Relaxed point defects in GaAlCu2O4 (C2/m)

Each is one defect in a periodic cell, named by the atoms that it adds and removes. Nearby atoms may have rearranged, and its site needn't be the most stable one. Unless it was free, the lattice is the bulk crystal's, which may come from another functional.

O in place of one Al atom (Al9Cu20Ga10O41, charge -1), loosely relaxed in r2SCAN:
80
Lattice="-1.4756 0 9.979 5.0051 -7.2588 4.9909 5.0051 7.2588 4.9909" pbc="T T T"
O 2.305 1.428 2.92
O 0.515 -0.336 3.59
Cu 2.29 -2.916 3.694
Cu 2.282 -0.196 3.78
Cu 2.285 3.065 3.765
Ga 4.928 -4.383 5.049
Ga 5 -1.464 4.998
Ga 4.964 1.446 4.977
Ga 4.998 4.37 4.998
O 5.853 -2.869 6.013
O 5.84 0.021 6.01
O 5.837 2.878 6.007
O 5.855 5.77 6.017
Cu 1.917 -1.457 6.269
Cu 1.904 1.451 6.329
O 3.695 -4.124 6.447
O 3.741 1.45 6.549
O 3.752 -1.392 6.554
O 3.755 4.286 6.553
Al 4.593 -2.92 7.472
Al 4.601 0.011 7.475
Al 4.602 2.888 7.476
Al 4.59 5.82 7.477
O 5.463 -1.367 8.4
O -0.29 -0.025 8.386
O 5.451 1.452 8.397
O 5.462 4.27 8.403
O 5.526 -4.022 8.575
Cu 1.547 -2.879 8.668
Cu 7.295 -1.435 8.691
Cu 1.53 0.009 8.701
Cu 7.286 1.446 8.653
Cu 1.529 2.893 8.72
O 3.36 -2.855 8.948
O 3.353 5.753 8.948
O 3.369 0.016 8.951
O 3.369 2.886 8.953
O 3.272 -5.81 9.131
Ga 4.231 -4.392 9.905
Ga 4.26 -1.461 9.967
Ga 9.939 0.024 10.041
Ga 4.263 1.45 9.969
Ga 4.254 4.363 9.969
O 5.101 -5.807 11.02
O 5.083 -2.883 11.031
O 5.09 0.003 11.007
O 5.092 2.897 11.006
O 5.082 5.782 11.032
Cu 1.211 1.472 11.092
Cu 1.197 -1.516 11.231
Cu 6.929 -0.063 11.247
Cu 6.926 2.977 11.239
Cu 6.925 -2.921 11.266
O 8.701 -0.238 11.438
O 3.011 -1.439 11.54
O 3.031 1.458 11.504
O 3.013 4.338 11.542
O 3.017 -4.342 11.556
Al 3.871 -5.807 12.472
Al 3.871 -2.914 12.465
Al 3.863 -0.007 12.462
Al 3.867 2.908 12.463
Al 3.869 5.811 12.468
O 4.719 -4.33 13.38
O 4.723 -1.444 13.386
O 4.693 1.447 13.379
O 4.728 4.338 13.392
Cu 6.545 -1.463 13.673
Cu 6.522 1.45 13.734
O 2.62 -5.811 13.908
O 2.651 -2.883 13.915
O 2.653 5.784 13.917
O 2.658 -0.041 13.958
O 2.659 2.94 13.954
Ga 9.232 0.03 14.899
O 4.48 -5.806 15.683
Cu 6.202 -2.843 16.221
Cu 6.204 0.018 16.247
Cu 6.2 2.874 16.248
O 8.028 -0.021 16.545

O in place of one Al atom (Al9Cu20Ga10O41, charge -3), loosely relaxed in r2SCAN:
80
Lattice="-1.4756 0 9.979 5.0051 -7.2588 4.9909 5.0051 7.2588 4.9909" pbc="T T T"
O 0.537 -0.262 3.54
Cu 2.357 -2.941 3.727
Cu 2.314 -0.052 3.746
Cu 2.338 2.978 3.733
Ga -0.715 0.015 4.925
Ga 5.019 -4.336 5.022
Ga 4.98 4.396 5.037
O 5.921 -2.816 6.001
O 5.894 0.035 6.021
O 5.889 2.908 6.036
O 5.812 5.843 6.062
Cu 1.979 -1.432 6.302
Cu 1.981 1.46 6.282
O 3.752 -4.016 6.378
O 3.819 -1.358 6.558
O 3.82 1.445 6.582
O 3.808 4.212 6.61
Al 4.674 -2.914 7.462
Al 4.667 0.007 7.495
Al 4.668 2.859 7.52
Al 4.697 5.714 7.603
O 5.498 -1.383 8.42
O -0.231 0.008 8.378
O 5.517 1.438 8.44
O 5.569 -4.114 8.493
O 5.521 4.248 8.462
Cu 7.37 1.476 8.648
Cu 1.579 -2.891 8.696
Cu 7.337 -1.403 8.716
Cu 1.586 0.021 8.671
Cu 1.592 2.922 8.692
O 3.405 -2.865 8.918
O 3.414 0.024 8.945
O 3.435 2.874 8.994
O 3.316 -5.834 9.146
O 3.412 5.692 9.065
Ga 4.3 -4.398 9.858
Ga 4.231 -1.469 9.956
Ga 4.262 1.454 10.001
Ga 4.305 4.336 10.053
O 5.161 -5.802 10.996
O 5.109 -2.872 10.992
O 5.004 0.003 11.01
O 5.139 2.88 11.057
O 5.141 5.783 11.068
Cu 1.301 1.55 11.209
Cu 6.986 3.003 11.236
Cu 6.96 -2.987 11.285
Cu 1.176 -1.435 11.306
O 8.783 0.701 11.267
Cu 6.713 -0.376 11.37
O 3.078 -4.316 11.506
O 3.012 -1.435 11.553
O 3.075 1.488 11.604
O 3.073 4.345 11.616
O 8.425 -0.677 11.662
Al 3.935 -5.766 12.427
Al 3.911 -2.896 12.442
Al 3.864 0.011 12.493
Al 3.927 2.915 12.526
Al 3.915 5.837 12.501
O 4.787 -4.291 13.328
O 4.75 -1.412 13.39
O 4.757 1.457 13.42
O 4.751 4.365 13.452
O 2.722 -5.721 13.819
Cu 6.582 -1.502 13.753
Cu 6.571 1.433 13.775
O 2.722 -2.853 13.893
O 2.681 0.032 13.955
O 2.702 2.916 13.977
O 2.704 5.856 13.975
Ga 3.606 -7.124 14.996
Ga 3.538 -1.439 14.973
Ga 3.554 1.467 14.99
O 4.625 -5.701 15.68
Cu 6.263 0.019 16.246
Cu 6.258 2.908 16.229
Cu 6.259 -2.867 16.263
O 8.087 -0.013 16.555

O in place of one Al atom (Al9Cu20Ga10O41, charge -2, atomic moments summing to 1 μB), loosely relaxed in r2SCAN:
80
Lattice="-1.4756 0 9.979 5.0051 -7.2588 4.9909 5.0051 7.2588 4.9909" pbc="T T T"
O 2.29 1.41 3.051
O 0.514 -0.37 3.59
Cu 2.291 -2.935 3.697
Cu 2.293 3.112 3.75
Cu 2.29 -0.255 3.792
Ga 4.928 -4.385 5.046
Ga 5.008 -1.466 4.994
Ga 4.954 1.449 4.969
Ga 5.002 4.372 4.996
O 5.852 -2.865 6.009
O 5.84 0.025 6.01
O 5.836 2.876 6.007
O 5.854 5.771 6.014
Cu 1.919 -1.456 6.263
Cu 1.904 1.45 6.322
O 3.689 -4.108 6.437
O 3.756 -1.386 6.549
O 3.743 1.449 6.547
O 3.759 4.284 6.551
Al 4.585 -2.911 7.469
Al 4.601 0.013 7.472
Al 4.601 2.885 7.473
Al 4.587 5.812 7.472
O 5.459 -1.359 8.399
O -0.293 -0.017 8.383
O 5.445 1.45 8.398
O 5.459 4.256 8.402
O 5.517 -4.003 8.554
Cu 1.544 -2.876 8.673
Cu 7.295 -1.433 8.695
Cu 1.527 0.011 8.698
Cu 7.28 1.447 8.655
Cu 1.528 2.891 8.707
O 3.354 -2.845 8.947
O 3.368 0.017 8.95
O 3.354 5.745 8.947
O 3.37 2.881 8.953
O 3.284 -5.811 9.122
Ga 4.243 -4.386 9.888
Ga 4.26 -1.459 9.965
Ga 9.937 0.034 10.043
Ga 4.248 1.448 9.974
Ga 4.255 4.362 9.968
O 5.098 -5.807 11.011
O 5.084 -2.882 11.024
O 5.088 0.006 11.007
O 5.085 2.896 11.005
O 5.08 5.781 11.032
Cu 1.198 -1.513 11.227
Cu 6.927 -0.058 11.246
Cu 1.186 1.472 11.19
Cu 6.921 2.969 11.241
Cu 6.929 -2.91 11.253
O 8.702 -0.243 11.438
O 3.021 -4.339 11.543
O 3.015 -1.437 11.539
O 3.034 1.455 11.525
O 3.016 4.338 11.543
Al 3.868 -5.807 12.463
Al 3.872 -2.916 12.459
Al 3.869 -0.006 12.465
Al 3.873 2.908 12.466
Al 3.869 5.818 12.466
O 4.713 -4.335 13.371
O 4.729 -1.45 13.379
O 4.701 1.447 13.385
O 4.731 4.351 13.385
Cu 6.549 -1.469 13.668
Cu 6.531 1.442 13.729
O 2.616 -5.808 13.896
O 2.657 -2.886 13.909
O 2.68 2.954 13.95
O 2.658 5.79 13.916
O 2.674 -0.057 13.957
Ga 9.24 0.027 14.891
O 4.463 -5.8 15.698
Cu 6.202 -2.85 16.223
Cu 6.204 0.021 16.241
Cu 6.201 2.88 16.236
O 8.028 -0.02 16.538

O in place of one Al atom (Al9Cu20Ga10O41, charge -4, atomic moments summing to 1 μB), loosely relaxed in r2SCAN:
80
Lattice="-1.4756 0 9.979 5.0051 -7.2588 4.9909 5.0051 7.2588 4.9909" pbc="T T T"
O 0.656 -0.278 3.527
Cu 2.342 -2.934 3.634
Cu 2.434 -0.003 3.735
Cu 2.435 2.902 3.734
Ga -0.651 0.042 4.872
Ga 5.01 -7.22 5.043
Ga 5.009 -4.393 5.04
O 5.899 -2.882 5.982
O 5.898 5.784 5.977
O 5.867 -0.121 6.083
O 5.866 3.017 6.08
Cu 2.035 1.445 6.213
Cu 1.969 -1.469 6.251
O 3.751 -4.129 6.424
O 3.785 -1.426 6.542
O 3.852 1.448 6.54
O 3.787 4.325 6.543
Al 4.626 -0.001 7.447
Al 4.627 2.898 7.445
Al 4.688 -2.952 7.462
Al 4.688 5.851 7.461
O 5.493 -1.398 8.391
O -0.231 -0.011 8.387
O 5.502 1.449 8.39
O 5.489 4.297 8.39
O 5.661 -4.082 8.518
Cu 1.614 -2.886 8.646
Cu 7.35 -1.427 8.618
Cu 1.583 0.001 8.689
Cu 7.338 1.447 8.66
Cu 1.586 2.894 8.685
O 3.437 -2.887 8.924
O 3.419 0.003 8.924
O 3.421 2.893 8.924
O 3.436 5.788 8.925
O 3.498 -5.805 8.987
Ga 4.357 -4.396 9.866
Ga 4.305 -1.476 9.934
Ga 4.287 1.449 9.935
Ga 4.301 4.377 9.933
O 5.14 -0.01 10.934
O 5.137 2.912 10.933
O 5.194 -5.808 11.004
O 5.147 -2.879 11.001
O 5.142 5.783 10.999
Cu 6.978 -2.894 11.233
Cu 1.245 -1.496 11.243
Cu 6.983 -0.054 11.194
Cu 1.244 1.451 11.154
Cu 6.981 2.958 11.2
O 8.757 -0.229 11.416
O 3.138 -4.328 11.537
O 3.082 -1.441 11.518
O 3.053 1.449 11.475
O 3.081 4.338 11.519
Al 3.934 -5.808 12.441
Al 3.946 -2.918 12.45
Al 3.93 0 12.411
Al 3.928 2.898 12.411
Al 3.945 5.817 12.45
O 4.858 1.451 13.105
O 4.776 -4.346 13.379
O 4.793 -1.446 13.356
Cu 6.749 1.461 13.414
O 4.792 4.347 13.354
Cu 6.618 -1.487 13.64
O 2.688 -5.809 13.887
O 2.72 -2.882 13.892
O 2.822 0.056 13.923
O 2.823 2.84 13.925
O 2.721 5.78 13.892
Ga 3.526 -1.456 14.949
Ga 4.068 1.448 14.947
Ga 3.526 4.355 14.949
O 6.09 1.437 15.163
O 4.498 -5.805 15.786
Cu 6.25 -2.863 16.238
Cu 6.271 -0.13 16.327
Cu 6.276 3.033 16.324
O 8.138 -0.031 16.53

Cu in place of one O atom (Al10Cu21Ga10O39, charge +1), loosely relaxed in r2SCAN:
80
Lattice="-1.4756 0 9.979 5.0051 -7.2588 4.9909 5.0051 7.2588 4.9909" pbc="T T T"
O 0.433 -0.001 3.412
Cu 2.297 -2.882 3.686
Cu 2.293 2.896 3.705
Cu 2.236 -0.008 3.755
Ga 4.955 -1.458 5.023
Ga 4.988 1.471 5.021
Ga 4.978 4.361 4.986
O 5.879 -5.786 6.008
O 5.853 -2.891 6.008
O 5.843 -0.006 6.001
O 5.84 2.919 6.016
O 5.839 5.799 6.019
Cu 1.927 -1.436 6.286
Cu 1.933 1.446 6.267
O 3.788 -4.339 6.545
O 3.76 -1.451 6.58
O 3.764 1.453 6.568
O 3.753 4.352 6.56
Al 4.63 -5.808 7.47
Al 4.637 -2.905 7.482
Al 4.633 0.006 7.477
Al 4.614 2.912 7.496
Al 4.59 5.817 7.467
O 5.526 1.462 8.34
O 5.466 -4.356 8.409
O 5.489 -1.457 8.388
O -0.238 0.006 8.398
O 5.469 4.369 8.404
Cu 7.371 1.524 8.481
Cu 1.558 -2.884 8.697
Cu 7.32 -1.418 8.708
Cu 1.603 0.042 8.705
Cu 1.607 2.863 8.724
O 3.377 -5.814 8.924
O 3.399 -2.901 8.948
O 3.454 0.024 8.975
O 3.454 2.855 8.988
O 3.386 5.793 8.956
Ga 4.234 -1.454 9.935
Ga 4.223 -4.375 9.956
Ga -1.437 0.001 9.972
Ga 4.476 1.384 10.035
Ga 4.251 4.341 9.975
Cu 7.164 0.631 10.667
O 5.098 -5.802 10.988
O 5.093 -2.913 11.019
O 5.134 2.933 11.045
O 5.099 5.809 11.002
Cu 1.245 1.463 11.189
Cu 6.938 -2.989 11.259
Cu 1.192 -1.462 11.259
Cu 6.962 3.014 11.3
O 3.029 -4.351 11.543
O 8.807 0.034 11.509
O 3.081 1.426 11.523
O 3.035 -1.42 11.551
O 3.036 4.347 11.553
Cu 5.816 -0.723 11.683
Al 3.913 -5.809 12.464
Al 3.866 -2.928 12.475
Al 3.889 2.911 12.479
Al 3.893 5.807 12.47
Al 3.666 0.036 12.565
O 4.767 -4.344 13.389
O 4.723 -1.441 13.38
O 4.693 1.423 13.403
O 4.735 4.355 13.406
Cu 6.545 1.382 13.617
O 2.695 -5.79 13.919
O 2.667 -2.896 13.935
Cu 6.547 -1.515 13.861
O 2.655 2.896 13.935
O 2.679 5.82 13.936
O 2.587 -0.005 14.013
Ga 3.549 -4.351 14.96
Ga 9.239 -0.005 14.961
Cu 6.211 -0.012 16.236
Cu 6.203 2.937 16.236
Cu 6.214 -2.899 16.252
O 8.04 0.002 16.54

Cu in place of one O atom (Al10Cu21Ga10O39, charge +3), loosely relaxed in r2SCAN:
80
Lattice="-1.4756 0 9.979 5.0051 -7.2588 4.9909 5.0051 7.2588 4.9909" pbc="T T T"
O 0.452 -0.002 3.426
Cu 2.304 -2.869 3.684
Cu 2.3 2.871 3.69
Cu 2.247 -0.006 3.762
O 4.07 -0.009 4.058
Ga 4.99 1.473 5.036
Ga 4.989 4.362 4.974
Ga 4.943 -1.462 5.054
O 5.87 -5.784 6.005
O 5.849 -2.893 6.018
O 5.845 -0.004 6.019
O 5.848 2.914 6.012
O 5.874 5.79 6.017
Cu 1.933 -1.427 6.311
Cu 1.933 1.439 6.277
O 3.769 -4.36 6.539
O 3.762 4.367 6.536
O 3.764 -1.449 6.616
O 3.764 1.452 6.588
Al 4.643 -5.815 7.481
Al 4.63 -2.926 7.477
Al 4.641 0.006 7.492
Al 4.611 2.942 7.46
Al 4.62 5.812 7.478
O 5.47 -4.356 8.412
O 5.476 -1.45 8.44
O -0.244 0.011 8.396
O 5.468 1.479 8.401
O 5.475 4.36 8.404
Cu 7.321 1.575 8.473
Cu 1.544 -2.893 8.683
Cu 1.592 0.011 8.712
Cu 1.545 2.903 8.685
Cu 7.304 -1.411 8.753
O 3.37 -5.826 8.915
O 3.378 -2.944 8.927
O 3.379 2.955 8.919
O 3.466 0.013 9.037
O 3.399 5.803 8.966
Ga 4.172 -1.539 9.904
Ga 4.186 1.569 9.898
Ga 4.223 -4.401 9.953
Ga -1.394 -0.009 9.971
Ga 4.273 4.39 9.976
Cu 7.34 0.579 10.56
O 5.098 -5.794 10.995
O 5.101 -2.865 11
O 5.106 2.872 10.993
O 5.109 5.81 11.019
Cu 6.95 -2.957 11.206
Cu 1.226 -1.43 11.222
Cu 1.23 1.467 11.226
Cu 6.941 2.932 11.25
O 3.032 -4.327 11.532
O 3.083 -1.387 11.532
O 8.837 0.001 11.532
O 3.09 1.386 11.505
O 3.04 4.332 11.543
Cu 6.051 -0.739 11.857
Al 3.892 -5.809 12.463
Al 3.878 -2.917 12.476
Al 3.897 2.908 12.478
Al 3.883 5.809 12.47
Al 3.654 0.023 12.605
O 4.761 -1.407 13.346
O 4.731 -4.341 13.385
O 4.705 1.398 13.376
O 4.734 4.344 13.39
Cu 6.548 1.346 13.578
O 2.653 -5.792 13.924
O 2.676 -2.865 13.931
O 2.665 2.876 13.926
O 2.671 5.819 13.941
Cu 6.557 -1.563 13.98
Ga 3.527 -4.351 14.959
Ga 9.247 0.001 14.968
Cu 6.21 -0.007 16.25
Cu 6.209 2.951 16.237
Cu 6.213 -2.925 16.262
O 8.034 0.001 16.539

Cu in place of one O atom (Al10Cu21Ga10O39, charge -1), loosely relaxed in r2SCAN:
80
Lattice="-1.4756 0 9.979 5.0051 -7.2588 4.9909 5.0051 7.2588 4.9909" pbc="T T T"
O 0.496 -0.025 3.487
Cu 2.298 -2.94 3.725
Cu 2.309 2.892 3.736
Cu 2.287 -0.033 3.822
Ga 5.024 -4.372 5.011
Ga 4.985 -1.476 5.018
Ga 5.018 1.44 5.007
Ga 4.963 4.332 4.995
O 5.917 -5.787 6.021
O 5.853 -2.905 6.031
O 5.838 -0.024 6.017
O 5.826 2.89 6.029
O 5.842 5.745 6.021
Cu 1.911 -1.482 6.28
Cu 1.93 1.423 6.259
O 3.759 1.437 6.531
O 3.816 -4.354 6.588
O 3.754 -1.482 6.557
O 3.757 4.343 6.564
Al 4.706 -5.823 7.521
Al 4.644 -2.902 7.51
Al 4.589 -0.007 7.48
Al 4.577 2.877 7.515
Al 4.63 5.792 7.498
O 5.485 1.439 8.341
O 5.489 -4.357 8.442
O 5.457 -1.456 8.385
O -0.268 -0.027 8.404
O 5.469 4.342 8.416
Cu 7.349 1.466 8.549
Cu 1.563 0.051 8.634
Cu 1.547 -2.939 8.691
Cu 1.59 2.851 8.715
O 3.421 -5.826 8.945
Cu 7.263 -1.344 8.859
O 3.367 0.021 8.877
O 3.409 2.888 8.949
O 3.393 5.797 8.95
O 3.389 -2.919 8.97
Ga 4.238 -4.377 9.991
Ga 4.076 -1.394 9.966
Ga -1.417 -0.025 10
Ga 4.198 4.291 9.968
Ga 4.799 1.206 10.178
Cu 7.356 0.774 10.839
O 5.09 -5.834 11.02
O 5.106 2.944 11.05
O 5.071 5.77 11.015
O 5.084 -2.963 11.054
Cu 1.273 1.489 11.181
Cu 6.927 -2.915 11.269
Cu 1.142 -1.579 11.341
Cu 6.96 3.068 11.34
Cu 5.798 -0.643 11.354
O 3.024 -4.394 11.565
O 2.929 -1.529 11.629
O 8.965 0.013 11.592
O 3.069 1.416 11.557
O 3.011 4.333 11.573
Al 3.894 -5.832 12.485
Al 3.868 -2.952 12.493
Al 3.709 -0.025 12.505
Al 3.872 2.87 12.468
Al 3.865 5.775 12.484
O 4.751 -4.374 13.412
O 4.713 -1.473 13.387
O 4.716 1.403 13.395
O 4.718 4.331 13.413
Cu 6.592 1.333 13.496
Cu 6.561 -1.434 13.648
O 2.667 2.871 13.944
O 2.705 -5.818 13.951
O 2.672 -2.938 13.973
O 2.636 -0.029 13.997
O 2.664 5.805 13.964
Ga 9.241 -0.03 14.984
Cu 6.2 -2.917 16.288
Cu 6.198 -0.021 16.277
Cu 6.188 2.887 16.287
O 8.029 -0.022 16.556

Cu in place of one O atom (Al10Cu21Ga10O39, charge -3), relaxed in r2SCAN:
80
Lattice="-1.4756 0 9.979 5.0051 -7.2588 4.9909 5.0051 7.2588 4.9909" pbc="T T T"
O 0.508 -0.031 3.492
Cu 2.284 -2.961 3.729
Cu 2.307 2.916 3.749
Cu 2.302 -0.047 3.806
Ga 5.011 -4.377 5.001
Ga 4.975 -1.481 5.003
Ga 5.004 1.436 4.999
Ga 4.972 4.334 5.004
O 5.909 -5.791 6.009
O 5.843 -2.914 6.013
O 5.815 -0.021 6.013
O 5.812 2.875 6.03
O 5.87 5.753 6.037
Cu 1.898 -1.481 6.272
Cu 1.906 1.43 6.26
O 3.745 -1.499 6.518
O 3.735 1.43 6.523
O 3.842 -4.357 6.591
O 3.8 4.34 6.556
Al 4.73 -5.822 7.526
Al 4.644 -2.899 7.506
Al 4.549 -0.02 7.488
Al 4.542 2.878 7.514
Al 4.632 5.777 7.504
O 5.459 -1.459 8.325
O 5.435 1.441 8.325
O 5.493 -4.366 8.439
O -0.271 -0.021 8.401
O 5.462 4.333 8.428
Cu 7.335 1.461 8.489
Cu 1.554 0.002 8.639
Cu 1.555 -2.912 8.67
Cu 1.549 2.88 8.669
O 3.333 -0.099 8.84
O 3.425 -5.843 8.933
O 3.343 2.975 8.884
O 3.396 -2.921 8.955
O 3.395 5.814 8.954
Cu 7.227 -1.303 9.084
Ga 4.192 -4.389 9.979
Ga 4.203 -1.368 9.975
Ga -1.405 -0.037 9.998
Ga 4.149 4.292 9.963
Ga 4.237 7.219 9.998
Ga 5.242 1.238 10.277
Cu 7.47 0.855 10.807
O 5.068 -5.859 11.023
O 5.021 -3.082 11.041
O 5.05 5.777 11.027
O 5.057 3.014 11.063
Cu 1.249 1.497 11.234
Cu 6.919 -2.86 11.27
Cu 1.178 -1.552 11.325
Cu 5.954 -0.669 11.345
Cu 6.959 3.143 11.368
O 2.975 -4.425 11.574
O 2.967 -1.509 11.607
O 8.99 0.014 11.606
O 2.979 4.352 11.592
O 3.003 1.433 11.651
Al 3.872 -5.84 12.479
Al 3.857 -2.957 12.47
Al 3.753 -0.008 12.467
Al 3.835 2.867 12.465
Al 3.852 5.774 12.494
O 4.719 -4.391 13.405
O 4.68 -1.49 13.413
O 4.724 1.414 13.398
O 4.714 4.335 13.417
Cu 6.596 1.339 13.48
Cu 6.553 -1.462 13.597
O 2.698 -5.833 13.95
O 2.657 -2.955 13.954
O 2.65 -0.029 13.981
O 2.663 2.885 13.965
O 2.687 5.807 13.98
Cu 6.179 -2.923 16.291
Cu 6.173 -0.025 16.281
Cu 6.159 2.853 16.297
O 8.007 -0.031 16.56

Cu in place of one O atom (Al10Cu21Ga10O39, charge -2, atomic moments summing to 0.8 μB), loosely relaxed in r2SCAN:
80
Lattice="-1.4756 0 9.979 5.0051 -7.2588 4.9909 5.0051 7.2588 4.9909" pbc="T T T"
O 0.497 -0.026 3.482
Cu 2.284 -2.949 3.723
Cu 2.307 2.901 3.745
Cu 2.292 -0.032 3.807
Ga 5.009 -4.371 5.008
Ga 4.974 -1.476 5.013
Ga 5.007 1.438 5.005
Ga 4.969 4.332 4.998
O 5.907 -5.79 6.016
O 5.844 -2.908 6.028
O 5.822 -0.021 6.021
O 5.816 2.883 6.029
O 5.857 5.753 6.027
Cu 1.903 -1.484 6.279
Cu 1.911 1.429 6.256
O 3.75 -1.491 6.54
O 3.739 1.438 6.522
O 3.776 4.344 6.549
O 3.826 -4.352 6.596
Al 4.715 -5.818 7.525
Al 4.64 -2.895 7.515
Al 4.555 -0.003 7.487
Al 4.548 2.878 7.515
Al 4.625 5.781 7.497
O 5.457 1.444 8.328
O 5.488 -4.358 8.443
O 5.461 -1.447 8.365
O -0.277 -0.026 8.396
O 5.46 4.339 8.418
Cu 7.347 1.474 8.511
Cu 1.549 0.017 8.626
Cu 1.549 -2.915 8.68
Cu 1.555 2.881 8.687
O 3.33 -0.052 8.838
O 3.419 -5.831 8.939
Cu 7.265 -1.36 8.875
O 3.351 2.966 8.888
O 3.391 -2.907 8.968
O 3.397 5.81 8.954
Ga 4.208 -4.373 9.983
Ga 4.132 -1.346 9.97
Ga -1.407 -0.03 9.996
Ga 4.168 4.282 9.962
Ga 5.227 1.205 10.262
Cu 7.433 0.799 10.836
O 5.072 -5.841 11.017
O 5.053 -3.018 11.047
O 5.06 5.77 11.014
O 5.08 2.979 11.06
Cu 1.259 1.479 11.212
Cu 6.923 -2.945 11.277
Cu 1.165 -1.558 11.331
Cu 5.922 -0.731 11.381
Cu 6.959 3.114 11.36
O 2.999 -4.401 11.567
O 2.958 -1.51 11.615
O 8.97 0.011 11.597
O 3.024 1.417 11.626
O 2.993 4.342 11.58
Al 3.878 -5.833 12.479
Al 3.859 -2.949 12.485
Al 3.737 -0.013 12.49
Al 3.843 2.859 12.456
Al 3.858 5.772 12.481
O 4.724 -4.382 13.41
O 4.694 -1.482 13.412
O 4.726 1.407 13.396
O 4.711 4.332 13.413
Cu 6.587 1.353 13.54
Cu 6.556 -1.461 13.656
O 2.703 -5.828 13.95
O 2.655 -2.944 13.964
O 2.64 -0.026 13.992
O 2.665 2.878 13.954
O 2.672 5.807 13.967
Ga 9.241 -0.034 14.985
Cu 6.186 -2.915 16.289
Cu 6.182 -0.022 16.276
Cu 6.17 2.871 16.291
O 8.017 -0.025 16.554

Cu in place of one Ga atom (Al10Cu21Ga9O40, charge -2), relaxed in r2SCAN:
80
Lattice="-1.4756 0 9.979 5.0051 -7.2588 4.9909 5.0051 7.2588 4.9909" pbc="T T T"
O 0.495 -0.001 3.444
Cu 2.32 -2.92 3.698
Cu 2.322 -0.005 3.706
Cu 2.32 2.915 3.703
Ga -0.735 -0.003 4.988
O 5.85 -2.885 6.017
O 5.852 -0.002 6.019
O 5.847 2.88 6.015
O 5.89 -5.693 6.106
O 5.893 5.684 6.115
Cu 1.946 -1.449 6.274
Cu 1.945 1.446 6.273
O 3.776 -4.342 6.568
O 3.783 -1.448 6.56
O 3.781 1.44 6.559
O 3.776 4.334 6.571
Al 4.64 -5.826 7.465
Al 4.641 -2.909 7.478
Al 4.635 -0.002 7.484
Al 4.639 2.903 7.48
Al 4.641 5.819 7.469
O -0.192 0.001 8.256
O 5.483 -4.33 8.429
O 5.485 -1.446 8.406
O 5.482 1.443 8.406
O 5.479 4.325 8.435
Cu 1.588 0 8.622
Cu 7.324 1.511 8.639
Cu 1.583 -2.907 8.689
Cu 7.325 -1.5 8.658
Cu 1.582 2.902 8.689
O 3.42 -2.889 8.946
O 3.418 2.883 8.95
O 3.424 -5.792 8.967
O 3.419 -0.004 8.951
O 3.424 5.784 8.971
Ga 4.27 -4.352 9.977
Ga 4.271 -1.45 9.978
Cu 10.005 -0.002 9.98
Ga 4.27 1.445 9.978
Ga 4.269 4.346 9.981
O 5.116 -5.79 10.986
O 5.122 -2.888 11.007
O 5.121 -0.001 11.005
O 5.12 2.884 11.011
O 5.117 5.787 10.99
Cu 6.957 -2.907 11.27
Cu 1.217 -1.516 11.315
Cu 6.951 -0.005 11.337
Cu 1.216 1.495 11.296
Cu 6.957 2.901 11.268
O 3.059 -4.33 11.522
O 3.056 1.441 11.55
O 3.057 4.325 11.528
O 3.059 -1.448 11.551
O 8.732 -0.006 11.702
Al 3.901 -5.824 12.488
Al 3.901 -2.909 12.476
Al 3.905 -0.003 12.472
Al 3.899 2.904 12.479
Al 3.901 5.822 12.491
O 4.765 -4.34 13.385
O 4.758 -1.446 13.397
O 4.757 1.443 13.397
O 4.765 4.337 13.388
Cu 6.594 -1.452 13.684
Cu 6.593 1.443 13.684
O 2.647 -5.688 13.84
O 2.651 5.687 13.849
O 2.691 -2.885 13.941
O 2.687 -0.003 13.936
O 2.689 2.881 13.94
Ga 3.531 -4.406 14.965
Ga 3.533 -1.459 14.967
Ga 3.53 1.454 14.968
Ga 3.534 4.402 14.97
Cu 6.219 -2.92 16.254
Cu 6.217 0.001 16.253
Cu 6.217 2.916 16.26
O 8.045 -0.004 16.513

Cu in place of one Ga atom (Al10Cu21Ga9O40, charge -1, atomic moments summing to 1 μB), loosely relaxed in r2SCAN:
80
Lattice="-1.4756 0 9.979 5.0051 -7.2588 4.9909 5.0051 7.2588 4.9909" pbc="T T T"
O 0.491 -0.002 3.437
Cu 2.318 -2.914 3.703
Cu 2.319 -0.004 3.709
Cu 2.318 2.91 3.7
Ga -0.735 -0.003 4.988
O 5.843 -5.792 6.039
O 5.855 -2.907 6.012
O 5.856 -0.003 6.017
O 5.855 2.889 6.02
O 5.874 5.735 6.085
Cu 1.956 -1.456 6.27
Cu 1.953 1.448 6.27
O 3.781 -4.352 6.561
O 3.791 -1.453 6.56
O 3.787 1.442 6.562
O 3.778 4.337 6.567
Al 4.62 -5.833 7.472
Al 4.643 -2.912 7.478
Al 4.645 -0.005 7.485
Al 4.639 2.902 7.484
Al 4.631 5.813 7.48
O -0.189 0.008 8.28
O 5.488 -4.354 8.406
O 5.503 -1.454 8.407
O 5.49 1.446 8.41
O 5.484 4.337 8.425
Cu 1.597 -0.001 8.644
Cu 1.585 -2.91 8.689
Cu 7.346 -1.458 8.69
Cu 7.328 1.48 8.672
Cu 1.582 2.904 8.689
O 3.424 -2.897 8.944
O 3.428 -0.004 8.948
O 3.415 -5.798 8.966
O 3.418 2.89 8.952
O 3.417 5.788 8.97
Ga 4.272 -4.356 9.973
Ga 4.273 -1.452 9.975
Cu -1.473 -0.002 9.977
Ga 4.267 1.448 9.98
Ga 4.268 4.35 9.983
O 5.123 -5.794 10.987
O 5.121 -2.895 11.004
O 5.112 0 11.008
O 5.115 2.892 11.013
O 5.125 5.792 10.991
Cu 6.956 -2.908 11.268
Cu 1.213 -1.485 11.285
Cu 6.943 -0.003 11.313
Cu 1.194 1.453 11.267
Cu 6.955 2.904 11.269
O 3.056 -4.342 11.532
O 3.051 -1.452 11.547
O 3.037 1.449 11.55
O 3.051 4.348 11.55
O 8.729 -0.014 11.677
Al 3.909 -5.818 12.477
Al 3.9 -2.908 12.472
Al 3.895 0 12.472
Al 3.897 2.907 12.479
Al 3.92 5.827 12.484
O 4.762 -4.343 13.389
O 4.753 -1.447 13.395
O 4.749 1.448 13.396
O 4.759 4.347 13.395
Cu 6.587 -1.453 13.688
Cu 6.584 1.449 13.688
O 2.666 -5.74 13.872
O 2.685 -2.894 13.937
O 2.683 -0.001 13.939
O 2.684 2.903 13.944
O 2.697 5.788 13.918
Ga 3.522 -4.388 14.957
Ga 3.533 -1.459 14.966
Ga 3.53 1.456 14.968
Ga 3.542 4.384 14.979
Cu 6.219 0 16.249
Cu 6.22 -2.913 16.257
Cu 6.221 2.909 16.255
O 8.048 -0.003 16.52
